Relaxed structures: P63mc PbI2(0001) [4H polytype] on P-31m InSiTe3(0001)

7 cells of PbI2(0001) on 3 of InSiTe3(0001), with [41-50] along [1-100]; the film is strained by +1.4% and +1.4% in the plane and −1.6% along its normal. The learned potential PET-MAD placed the film on the substrate, for up to three pairs of terminations. DFT then relaxed up to 6 Å on each side of the interface, with the rest of the substrate held and the rest of the film rigid, and the same atoms of each slab alone.

The interface (56 I, 24 In, 28 Pb, 24 Si and 72 Te atoms), relaxed in r2SCAN+rVV10:
204
Lattice="0 12.2628 0 -10.6199 -6.1314 0 0 0 67.2" pbc="T T F"
Te -9.421 -4.061 6.827
Te -5.884 -2.082 6.824
Te -9.483 -0.005 6.826
Te -2.403 -0.005 6.826
Te -5.881 2.07 6.827
Te -9.424 4.049 6.824
Te -2.344 4.049 6.824
Te -5.943 6.126 6.826
Te -2.341 8.202 6.827
Si -7.083 -0.005 7.565
Si -3.543 6.126 7.565
Si -0.003 12.258 7.565
In -7.079 -4.085 8.716
In -10.618 -2.044 8.716
In -3.539 2.046 8.716
In -7.078 4.087 8.716
In 0.001 8.177 8.716
In -3.538 10.218 8.716
Si -7.08 0 9.865
Si 0 0 9.865
Si -3.54 6.132 9.865
Te -8.279 -2.077 10.605
Te -4.682 0 10.605
Te -8.279 2.077 10.605
Te -1.199 2.077 10.605
Te -4.739 4.055 10.605
Te -8.222 6.131 10.605
Te -1.142 6.131 10.605
Te -4.739 8.208 10.605
Te -1.199 10.186 10.605
Te -9.421 -4.055 14.015
Te -5.881 -2.077 14.015
Te -9.478 0 14.015
Te -2.398 0 14.015
Te -5.881 2.077 14.015
Te -9.421 4.055 14.015
Te -2.341 4.055 14.015
Te -5.938 6.131 14.015
Te -2.341 8.208 14.015
Si -7.08 0 14.758
Si 0 0 14.758
Si -3.54 6.131 14.758
In -7.08 -4.088 15.913
In -3.54 -2.044 15.913
In -3.54 2.044 15.913
In -7.08 4.088 15.913
In 0 4.088 15.913
In 0 8.175 15.913
Si -7.08 0 17.069
Si 0 0 17.069
Si -3.54 6.131 17.069
Te -8.279 -2.077 17.811
Te -4.682 0 17.811
Te -8.279 2.077 17.811
Te -1.199 2.077 17.811
Te -4.739 4.055 17.811
Te -8.222 6.131 17.811
Te -1.142 6.131 17.811
Te -4.739 8.208 17.811
Te -1.199 10.186 17.811
Te -9.421 -4.055 21.222
Te -5.881 -2.077 21.222
Te -9.478 0 21.222
Te -2.398 0 21.222
Te -5.881 2.077 21.222
Te -9.421 4.055 21.222
Te -2.341 4.055 21.222
Te -5.938 6.131 21.222
Te -2.341 8.208 21.222
Si -7.08 0 21.964
Si 0 0 21.964
Si -3.54 6.131 21.964
In -7.08 -4.088 23.119
In -3.54 -2.044 23.119
In -3.54 2.044 23.119
In -7.08 4.088 23.119
In 0 4.088 23.119
In 0 8.175 23.119
Si -7.08 0 24.275
Si 0 0 24.275
Si -3.54 6.131 24.275
Te -8.279 -2.077 25.017
Te -4.682 0 25.017
Te -8.279 2.077 25.017
Te -1.199 2.077 25.017
Te -4.739 4.055 25.017
Te -8.222 6.131 25.017
Te -1.142 6.131 25.017
Te -4.739 8.208 25.017
Te -1.199 10.186 25.017
Te -9.429 -4.037 28.342
Te -5.874 2.064 28.343
Te -9.449 4.051 28.335
Te -5.927 6.139 28.331
Te -5.872 -2.07 28.364
Te -9.485 -0.01 28.362
Te -2.411 0 28.369
Te -2.329 4.047 28.363
Te -2.343 8.21 28.372
Si -7.086 0.001 29.1
Si -0.002 0.012 29.076
Si -3.537 6.121 29.093
In -7.075 -4.075 30.221
In -7.088 4.084 30.182
In -10.611 -2.038 30.271
In -3.542 -2.041 30.275
In -3.535 2.041 30.257
In -0.018 8.172 30.252
Si -10.612 -6.115 31.386
Si -7.087 0.01 31.412
Si -3.543 6.112 31.404
Te -8.308 2.099 32.103
Te -1.177 2.093 32.147
Te -4.769 4.03 32.105
Te -8.193 6.136 32.066
Te -4.734 8.191 32.141
Te -1.197 10.216 32.146
Te -8.261 -2.079 32.15
Te -4.694 0.008 32.166
Te -1.152 6.13 32.164
I -5.68 -2.708 35.805
I -10.219 -1.87 35.822
I -2.591 0.758 35.795
I -7.121 1.628 35.829
I -4.095 5.201 35.827
I -1.068 8.597 35.826
I -8.718 6.01 35.883
Pb -4.608 2.523 37.645
Pb -3.114 10.396 37.622
Pb -7.674 -0.986 37.661
Pb -0.101 1.647 37.686
Pb -9.18 3.371 37.686
Pb -1.588 6.018 37.687
Pb -6.147 6.917 37.667
I -8.173 -3.609 39.507
I -5.117 -0.107 39.471
I -9.678 0.76 39.531
I -2.118 3.387 39.53
I -6.631 4.272 39.486
I -3.63 7.795 39.498
I -0.604 11.25 39.493
I -5.641 -2.738 42.781
I -10.193 -1.862 42.781
I -2.607 0.766 42.781
I -7.159 1.642 42.781
I -4.124 5.146 42.781
I -8.676 6.021 42.781
I -1.09 8.649 42.781
Pb -8.171 -3.614 44.627
Pb -5.137 -0.111 44.627
Pb -9.688 0.765 44.627
Pb -2.103 3.393 44.627
Pb -6.654 4.269 44.627
Pb -3.62 7.772 44.627
Pb -0.586 11.276 44.627
I -7.664 -0.987 46.469
I -0.078 1.641 46.469
I -4.63 2.517 46.469
I -9.181 3.393 46.469
I -1.595 6.02 46.469
I -6.147 6.896 46.469
I -3.112 10.4 46.469
I -5.64 -2.739 49.725
I -10.191 -1.863 49.725
I -2.606 0.765 49.725
I -7.157 1.641 49.725
I -4.123 5.145 49.725
I -8.674 6.021 49.725
I -1.089 8.648 49.725
Pb -7.665 -0.987 51.571
Pb -0.08 1.641 51.571
Pb -4.631 2.517 51.571
Pb -9.182 3.393 51.571
Pb -1.597 6.021 51.571
Pb -6.148 6.897 51.571
Pb -3.114 10.4 51.571
I -8.17 -3.614 53.414
I -5.136 -0.11 53.414
I -9.687 0.766 53.414
I -2.101 3.394 53.414
I -6.653 4.27 53.414
I -3.618 7.773 53.414
I -0.584 11.277 53.414
I -5.639 -2.738 56.701
I -10.191 -1.862 56.701
I -2.605 0.766 56.701
I -7.157 1.642 56.701
I -4.122 5.146 56.701
I -8.674 6.022 56.701
I -1.088 8.649 56.701
Pb -8.168 -3.606 58.539
Pb -5.134 -0.103 58.539
Pb -9.685 0.773 58.539
Pb -2.099 3.401 58.539
Pb -6.651 4.277 58.539
Pb -3.617 7.781 58.539
Pb -0.582 11.284 58.539
I -7.662 -0.974 60.388
I -0.077 1.654 60.388
I -4.628 2.53 60.388
I -9.179 3.406 60.388
I -1.594 6.034 60.388
I -6.145 6.909 60.388
I -3.111 10.413 60.388

The strained slab of P63mc PbI2(0001) [4H polytype] alone (56 I and 28 Pb atoms), relaxed in r2SCAN+rVV10:
84
Lattice="0 12.2628 0 -10.6199 -6.1314 0 0 0 38.4" pbc="T T F"
I -5.642 -2.736 6.908
I -10.194 -1.86 6.909
I -2.61 0.769 6.907
I -7.163 1.642 6.908
I -4.127 5.145 6.91
I -8.677 6.023 6.912
I -1.093 8.651 6.908
Pb -7.666 -0.981 8.757
Pb -0.082 1.647 8.757
Pb -4.633 2.522 8.757
Pb -9.184 3.397 8.757
Pb -1.599 6.026 8.758
Pb -6.148 6.902 8.757
Pb -3.116 10.406 8.757
I -8.172 -3.611 10.594
I -5.139 -0.108 10.598
I -9.688 0.769 10.594
I -2.103 3.396 10.594
I -6.655 4.271 10.596
I -3.622 7.776 10.597
I -0.586 11.28 10.595
I -5.641 -2.737 13.885
I -10.192 -1.861 13.885
I -2.607 0.766 13.885
I -7.158 1.642 13.885
I -4.124 5.146 13.885
I -8.675 6.022 13.885
I -1.089 8.65 13.885
Pb -8.171 -3.614 15.732
Pb -5.136 -0.11 15.732
Pb -9.688 0.766 15.732
Pb -2.102 3.394 15.732
Pb -6.654 4.269 15.732
Pb -3.619 7.773 15.732
Pb -0.585 11.277 15.732
I -7.663 -0.986 17.573
I -0.078 1.641 17.573
I -4.629 2.517 17.573
I -9.18 3.393 17.573
I -1.595 6.021 17.573
I -6.146 6.897 17.573
I -3.112 10.4 17.573
I -5.639 -2.738 20.83
I -10.191 -1.862 20.83
I -2.605 0.766 20.83
I -7.157 1.642 20.83
I -4.122 5.145 20.83
I -8.674 6.021 20.83
I -1.088 8.649 20.83
Pb -7.665 -0.986 22.676
Pb -0.079 1.642 22.676
Pb -4.63 2.518 22.676
Pb -9.182 3.394 22.676
Pb -1.596 6.021 22.676
Pb -6.148 6.897 22.676
Pb -3.113 10.401 22.676
I -8.169 -3.613 24.519
I -5.135 -0.109 24.519
I -9.686 0.767 24.519
I -2.101 3.394 24.519
I -6.652 4.27 24.519
I -3.618 7.774 24.519
I -0.584 11.278 24.519
I -5.639 -2.737 27.805
I -10.19 -1.861 27.805
I -2.605 0.767 27.805
I -7.156 1.643 27.805
I -4.122 5.146 27.805
I -8.673 6.022 27.805
I -1.088 8.65 27.805
Pb -8.168 -3.606 29.644
Pb -5.133 -0.102 29.644
Pb -9.685 0.774 29.644
Pb -2.099 3.402 29.644
Pb -6.65 4.278 29.644
Pb -3.616 7.781 29.644
Pb -0.582 11.285 29.644
I -7.662 -0.973 31.493
I -0.076 1.655 31.493
I -4.628 2.53 31.493
I -9.179 3.406 31.493
I -1.593 6.034 31.493
I -6.145 6.91 31.493
I -3.11 10.414 31.493
